Relaxed structures: Pm-3m KTaO3(110) on Imma SiB3(110)

4 cells of KTaO3(110) on 2 of SiB3(110), with [001] along [1-11]; the film is strained by +5.0% and −0.8% in the plane and −1.2% along its normal. The learned potential PET-MAD placed the film on the substrate, for up to three pairs of terminations. DFT then relaxed up to 6 Å on each side of the interface, with the rest of the substrate held and the rest of the film rigid, and the same atoms of each slab alone.

The interface (168 B, 28 K, 84 O, 56 Si and 28 Ta atoms), relaxed in r2SCAN+rVV10:
364
Lattice="3.0998 7.5344 0 -9.2995 7.5344 0 0 0 57.6" pbc="T T F"
B -6.198 9.463 6.786
B 0.001 9.463 6.786
B -6.984 8.062 7.02
B -5.364 8.089 7.014
B -0.784 8.062 7.02
B 0.835 8.089 7.014
Si 0.012 3.077 7.352
Si -3.088 10.611 7.352
B -1.625 2.044 7.618
B -7.658 9.529 7.65
B -1.458 9.529 7.65
B -4.725 9.579 7.618
B -6.159 7.028 8.136
B 0.041 7.028 8.136
B -3.079 2.974 8.159
Si -3.481 4.936 8.231
B -6.179 10.509 8.159
Si -6.581 12.47 8.231
Si -5.786 5.079 8.322
Si 0.414 5.079 8.322
B -7.592 7.958 8.632
B -4.708 8.004 8.601
B -1.392 7.958 8.632
B 1.492 8.004 8.601
Si -3.047 7.031 9.074
Si -6.146 14.565 9.074
B -2.102 2.023 9.352
B -7.148 9.528 9.38
B -0.948 9.528 9.38
B -5.202 9.558 9.352
B -6.15 8.051 9.663
B 0.049 8.051 9.663
B 0.035 4.181 10.132
B -3.065 11.715 10.132
B -0.953 2.708 10.438
B -4.053 10.243 10.438
B 0.981 2.669 10.464
B -2.119 10.204 10.464
Si -3.092 5.145 10.649
Si -6.192 12.679 10.649
B -4.777 4.216 11.207
B 1.422 4.216 11.207
B -1.384 4.279 11.151
B -4.484 11.814 11.151
Si -5.791 7.19 11.501
Si 0.409 7.19 11.501
B -0.013 1.797 11.674
B -6.178 5.193 11.655
B 0.021 5.193 11.655
B -3.113 9.331 11.674
Si -3.476 7.328 11.781
Si 2.724 7.328 11.781
B -1.419 2.771 12.144
B -4.519 10.306 12.144
B -7.912 10.252 12.18
B -1.712 10.252 12.18
Si -6.215 9.415 12.738
Si -0.016 9.415 12.738
B -5.237 4.289 12.891
B -0.963 4.322 12.869
B 0.963 4.289 12.891
B -4.062 11.857 12.869
B -0.016 2.831 13.217
B -3.116 10.366 13.217
B -3.116 6.473 13.584
B -6.215 14.008 13.584
B -4.062 4.982 13.932
B -2.137 5.015 13.91
B -7.162 12.517 13.932
B -5.237 12.55 13.91
Si -6.215 7.424 14.064
Si -0.016 7.424 14.064
B -7.912 6.587 14.621
B -1.712 6.587 14.621
B -4.519 6.533 14.657
B 1.681 6.533 14.657
Si -0.394 1.958 15.012
Si -3.494 9.492 15.012
B -3.116 7.5 15.126
B 3.084 7.5 15.126
B -3.084 4.119 15.152
B -6.184 11.654 15.152
Si -5.806 9.661 15.265
Si 0.394 9.661 15.265
B -1.681 5.086 15.62
B -4.781 12.621 15.62
B -4.488 5.032 15.656
B 1.712 5.032 15.656
Si 0.016 4.195 16.214
Si -3.084 11.73 16.214
B -2.137 6.637 16.345
B -5.237 14.171 16.345
B -4.062 6.604 16.367
B 2.137 6.604 16.367
B -3.084 5.146 16.693
B -6.184 12.68 16.693
B -6.184 8.788 17.06
B 0.016 8.788 17.06
B -7.162 7.33 17.386
B -5.237 7.297 17.408
B -0.963 7.33 17.386
B 0.963 7.297 17.408
Si 0.016 2.204 17.54
Si -3.084 9.739 17.54
B -4.781 8.848 18.133
B 1.419 8.848 18.133
B -7.587 8.902 18.097
B -1.388 8.902 18.097
Si -2.706 4.273 18.488
Si -5.806 11.807 18.488
B -6.215 6.434 18.627
B -0.016 6.434 18.627
B -6.184 9.815 18.602
B 0.016 9.815 18.602
Si -0.394 4.442 18.741
Si -3.494 11.976 18.741
B -4.812 7.347 19.132
B 1.388 7.347 19.132
B -7.619 7.401 19.096
B -1.419 7.401 19.096
Si -3.116 6.51 19.69
Si -6.215 14.044 19.69
B -5.237 8.919 19.843
B 0.963 8.919 19.843
B -7.162 8.952 19.821
B -0.963 8.952 19.821
B -6.215 7.461 20.169
B -0.016 7.461 20.169
B -0.016 3.568 20.536
B -3.116 11.103 20.536
B -0.963 2.077 20.884
B -8.337 9.645 20.862
B -4.062 9.612 20.884
B -2.137 9.645 20.862
Si -3.116 4.519 21.015
Si -6.215 12.053 21.015
B -1.419 3.628 21.609
B 1.388 3.682 21.573
B -4.519 11.163 21.609
B -1.712 11.217 21.573
Si -6.594 6.588 21.964
Si -0.394 6.588 21.964
B 0.016 1.214 22.103
B -0.016 4.595 22.078
B -3.084 8.749 22.103
B -3.116 12.13 22.078
Si -2.706 6.756 22.217
Si -5.806 14.291 22.217
B -1.388 2.127 22.608
B -7.881 9.716 22.572
B -4.488 9.662 22.608
B -1.681 9.716 22.572
Si -6.184 8.825 23.166
Si 0.016 8.825 23.166
B -0.963 3.699 23.319
B 0.963 3.732 23.297
B -4.062 11.233 23.319
B -2.137 11.267 23.297
B 0.016 2.241 23.645
B -3.084 9.776 23.645
B -3.084 5.883 24.012
B -6.184 13.418 24.012
B -4.062 4.425 24.338
B -7.162 11.96 24.338
B -2.137 4.392 24.36
B -5.237 11.927 24.36
Si -6.184 6.834 24.491
Si 0.016 6.834 24.491
B -4.488 5.997 25.049
B 1.712 5.997 25.049
B -1.684 5.946 25.094
B -4.786 13.473 25.098
Si 0.339 1.379 25.468
Si -2.707 8.915 25.463
B -6.228 11.047 25.544
B -3.118 3.529 25.579
B -3.087 6.92 25.571
B -6.193 14.444 25.586
Si -6.639 9.06 25.73
Si -0.375 9.07 25.773
B -4.522 4.493 26.032
B 1.66 4.487 26.001
B -1.714 4.442 26.088
B -4.814 11.948 26.07
Si -0.02 3.563 26.595
Si -3.107 11.107 26.62
B -4.069 6.036 26.782
B -2.134 6.019 26.812
B 2.127 6.018 26.805
B -5.264 13.498 26.809
B -3.133 4.522 27.122
B -6.25 12.002 27.05
B -6.289 8.163 27.555
B 0.019 8.222 27.62
B -5.258 6.699 27.844
B -7.176 6.641 27.897
B -0.977 6.742 27.897
B 0.995 6.721 27.941
Si -0.066 1.668 28.235
Si -3.146 9.212 28.165
B -7.716 8.154 28.637
B -4.85 8.282 28.576
B -1.433 8.297 28.661
B 1.407 8.258 28.746
Si -6.632 11.163 28.79
Si -3.423 3.698 28.97
Si 0.331 3.82 28.989
B -6.187 5.736 29.085
B -0.037 5.827 29.125
B -6.325 9.204 29.095
Si -2.69 11.289 29.099
B 0.022 9.231 29.156
B -7.653 6.565 29.586
B -4.777 6.746 29.559
B -1.461 6.79 29.568
B 1.43 6.722 29.716
Si -3.084 5.799 30.016
Si -6.216 13.037 30.02
B -5.534 8.154 30.124
B -7.251 8.118 30.346
B -0.886 8.331 30.365
B 0.859 8.277 30.483
B -0.084 6.774 30.633
B -6.182 6.719 30.653
O -7.971 8.389 31.545
O -6.222 12.141 31.523
O -1.343 9.012 31.568
O -2.976 5.827 31.727
O -0.256 6.258 31.987
K 0.705 3.112 32.178
K -5.117 4.403 32.327
O -2.054 3.531 32.606
K -3.481 8.333 32.611
K 2.236 6.666 32.738
Ta 0.221 9.398 32.724
Ta -6.838 7.389 32.834
O -5.874 9.465 32.771
Ta -1.612 5.386 32.961
Ta -5.396 11.282 32.986
O -4.416 13.156 33.035
O 1.39 8.706 34.045
O -5.349 7.074 34.077
O -1.218 9.695 34.09
O -3.807 10.795 34.061
O -0.123 4.946 34.228
O -8.267 7.907 34.19
O -2.63 6.16 34.314
O -6.683 11.658 34.257
O -4.846 4.667 35.494
Ta -2.62 10.184 35.533
Ta -0.229 0.924 35.574
O 0.425 2.693 35.592
Ta 1.231 4.709 35.637
Ta -4.204 6.449 35.603
O 1.974 6.455 35.577
K -0.645 7.477 35.619
O -3.36 8.441 35.579
K -6.114 9.32 35.593
K -4.54 13.104 35.65
K -2.257 3.626 35.659
O -5.542 6.984 36.918
O 1.412 8.841 36.922
O -1.244 9.836 36.931
O -3.967 10.77 36.903
O -0.119 5.081 36.977
O -2.825 6.057 36.982
O -8.263 7.901 36.956
O -6.714 11.658 36.982
K 0.473 2.739 38.364
O -2.24 3.68 38.364
K -4.952 4.622 38.364
Ta -1.465 5.564 38.364
K 2.023 6.506 38.364
Ta -6.889 7.448 38.364
O -0.69 7.448 38.364
K -3.402 8.389 38.364
O -6.114 9.331 38.364
Ta 0.085 9.331 38.364
Ta -5.339 11.215 38.364
O -4.564 13.098 38.364
O -0.108 5.093 39.755
O -2.821 6.035 39.755
O -5.533 6.977 39.755
O -8.245 7.919 39.755
O 1.442 8.86 39.755
O -1.271 9.802 39.755
O -3.983 10.744 39.755
O -6.696 11.686 39.755
Ta -0.302 0.855 41.145
O 0.473 2.739 41.145
K -2.24 3.68 41.145
O -4.952 4.622 41.145
Ta 1.248 4.622 41.145
Ta -4.177 6.506 41.145
O 2.023 6.506 41.145
K -0.69 7.448 41.145
O -3.402 8.389 41.145
K -6.114 9.331 41.145
Ta -2.627 10.273 41.145
K -4.564 13.098 41.145
O -0.108 5.093 42.536
O -2.821 6.035 42.536
O -5.533 6.977 42.536
O -8.245 7.919 42.536
O 1.442 8.86 42.536
O -1.271 9.802 42.536
O -3.983 10.744 42.536
O -6.696 11.686 42.536
K 0.473 2.739 43.927
O -2.24 3.68 43.927
K -4.952 4.622 43.927
Ta -1.465 5.564 43.927
K 2.023 6.506 43.927
Ta -6.889 7.448 43.927
O -0.69 7.448 43.927
K -3.402 8.389 43.927
O -6.114 9.331 43.927
Ta 0.085 9.331 43.927
Ta -5.339 11.215 43.927
O -4.564 13.098 43.927
O -0.108 5.093 45.318
O -2.821 6.035 45.318
O -5.533 6.977 45.318
O -8.245 7.919 45.318
O 1.442 8.86 45.318
O -1.271 9.802 45.318
O -3.983 10.744 45.318
O -6.696 11.686 45.318
Ta -0.382 0.757 46.715
O 0.501 2.761 46.688
K -2.254 3.639 46.652
Ta 1.168 4.525 46.715
O -4.923 4.644 46.688
Ta -4.256 6.408 46.715
O 2.051 6.528 46.688
K -0.704 7.406 46.652
O -3.373 8.411 46.688
K -6.129 9.29 46.652
Ta -2.707 10.175 46.715
K -4.579 13.057 46.652
O -2.697 6.013 47.979
O -8.122 7.897 47.979
O -1.147 9.78 47.979
O -6.572 11.664 47.979
O -1.366 1.272 48.28
O 0.184 5.039 48.28
O -5.241 6.923 48.28
O -3.691 10.69 48.28
Ta -1.548 5.515 49.339
Ta -6.973 7.399 49.339
Ta 0.002 9.282 49.339
Ta -5.423 11.166 49.339
O -2.011 3.637 49.394
O -0.462 7.404 49.394
O -5.886 9.288 49.394
O -4.336 13.055 49.394
K 0.635 2.738 50.016
K -4.789 4.622 50.016
K 2.185 6.506 50.016
K -3.24 8.389 50.016
O -2.439 6.007 50.809
O -7.864 7.891 50.809
O -0.889 9.774 50.809
O -6.314 11.658 50.809

The strained slab of Pm-3m KTaO3(110) alone (28 K, 84 O and 28 Ta atoms), relaxed in r2SCAN+rVV10:
140
Lattice="3.0998 7.5344 0 -9.2995 7.5344 0 0 0 33.6" pbc="T T F"
O -2.367 6.029 7.143
O -7.791 7.913 7.143
O -0.817 9.796 7.143
O -6.241 11.68 7.143
K 0.684 2.757 7.94
K -4.741 4.641 7.94
K 2.233 6.524 7.94
K -3.191 8.408 7.94
O -1.966 3.665 8.584
Ta -1.499 5.548 8.624
Ta -6.924 7.432 8.624
O -0.417 7.433 8.583
O -5.841 9.316 8.583
Ta 0.051 9.315 8.624
Ta -5.374 11.199 8.624
O -4.291 13.084 8.583
O -1.293 1.285 9.625
O 0.257 5.052 9.625
O -5.168 6.936 9.625
O -3.618 10.703 9.625
O -2.647 6.042 9.988
O -8.072 7.925 9.988
O -1.097 9.809 9.988
O -6.522 11.692 9.987
Ta -0.349 0.799 11.221
Ta 1.201 4.566 11.221
Ta -4.224 6.449 11.221
Ta -2.674 10.217 11.221
O 0.537 2.794 11.255
K -2.229 3.679 11.299
O -4.887 4.678 11.255
O 2.087 6.562 11.255
K -0.68 7.446 11.299
O -3.337 8.445 11.255
K -6.104 9.329 11.299
K -4.554 13.097 11.299
O -1.662 1.373 12.566
O -0.112 5.14 12.566
O -2.791 6.081 12.647
O -5.537 7.023 12.566
O -8.216 7.965 12.647
O -1.241 9.848 12.647
O -3.987 10.791 12.566
O -6.666 11.732 12.647
K 0.467 2.776 14.014
O -2.245 3.717 14.014
K -4.957 4.659 14.014
Ta -1.47 5.601 14.014
K 2.017 6.543 14.014
Ta -6.895 7.485 14.014
O -0.695 7.485 14.014
K -3.407 8.426 14.014
O -6.12 9.368 14.014
Ta 0.08 9.368 14.014
Ta -5.345 11.252 14.014
O -4.57 13.135 14.014
O -1.664 1.363 15.404
O -0.114 5.13 15.404
O -2.826 6.072 15.404
O -5.538 7.014 15.404
O -8.251 7.955 15.404
O -1.276 9.839 15.404
O -3.989 10.781 15.404
O -6.701 11.723 15.404
Ta -0.308 0.892 16.795
O 0.467 2.776 16.795
K -2.245 3.717 16.795
O -4.957 4.659 16.795
Ta 1.242 4.659 16.795
Ta -4.182 6.543 16.795
O 2.017 6.543 16.795
K -0.695 7.485 16.795
O -3.407 8.426 16.795
K -6.12 9.368 16.795
Ta -2.632 10.31 16.795
K -4.57 13.135 16.795
O -1.664 1.363 18.186
O -0.114 5.13 18.186
O -2.826 6.072 18.186
O -5.538 7.014 18.186
O -8.251 7.955 18.186
O -1.276 9.839 18.186
O -3.989 10.781 18.186
O -6.701 11.723 18.186
K 0.467 2.776 19.577
O -2.245 3.717 19.577
K -4.957 4.659 19.577
Ta -1.47 5.601 19.577
K 2.017 6.543 19.577
Ta -6.895 7.485 19.577
O -0.695 7.485 19.577
K -3.407 8.426 19.577
O -6.12 9.368 19.577
Ta 0.08 9.368 19.577
Ta -5.345 11.252 19.577
O -4.57 13.135 19.577
O -1.664 1.363 20.967
O -0.114 5.13 20.967
O -2.826 6.072 20.967
O -5.538 7.014 20.967
O -8.251 7.955 20.967
O -1.276 9.839 20.967
O -3.989 10.781 20.967
O -6.701 11.723 20.967
O 0.496 2.797 22.338
K -2.26 3.676 22.302
O -4.929 4.681 22.338
O 2.046 6.565 22.338
K -0.71 7.443 22.302
O -3.379 8.448 22.338
K -6.134 9.327 22.302
K -4.585 13.094 22.302
Ta -0.387 0.794 22.365
Ta 1.163 4.562 22.365
Ta -4.262 6.445 22.365
Ta -2.712 10.212 22.365
O -2.702 6.05 23.629
O -8.127 7.934 23.629
O -1.152 9.817 23.629
O -6.577 11.701 23.629
O -1.372 1.309 23.93
O 0.178 5.076 23.93
O -5.246 6.96 23.93
O -3.697 10.727 23.93
O -2.017 3.674 25.044
Ta -1.554 5.552 24.989
Ta -6.979 7.436 24.989
O -0.467 7.441 25.044
O -5.892 9.325 25.044
Ta -0.004 9.319 24.989
Ta -5.429 11.203 24.989
O -4.342 13.092 25.044
K 0.63 2.775 25.666
K -4.795 4.659 25.666
K 2.18 6.543 25.666
K -3.245 8.426 25.666
O -2.445 6.044 26.458
O -7.869 7.928 26.458
O -0.895 9.811 26.458
O -6.319 11.695 26.458
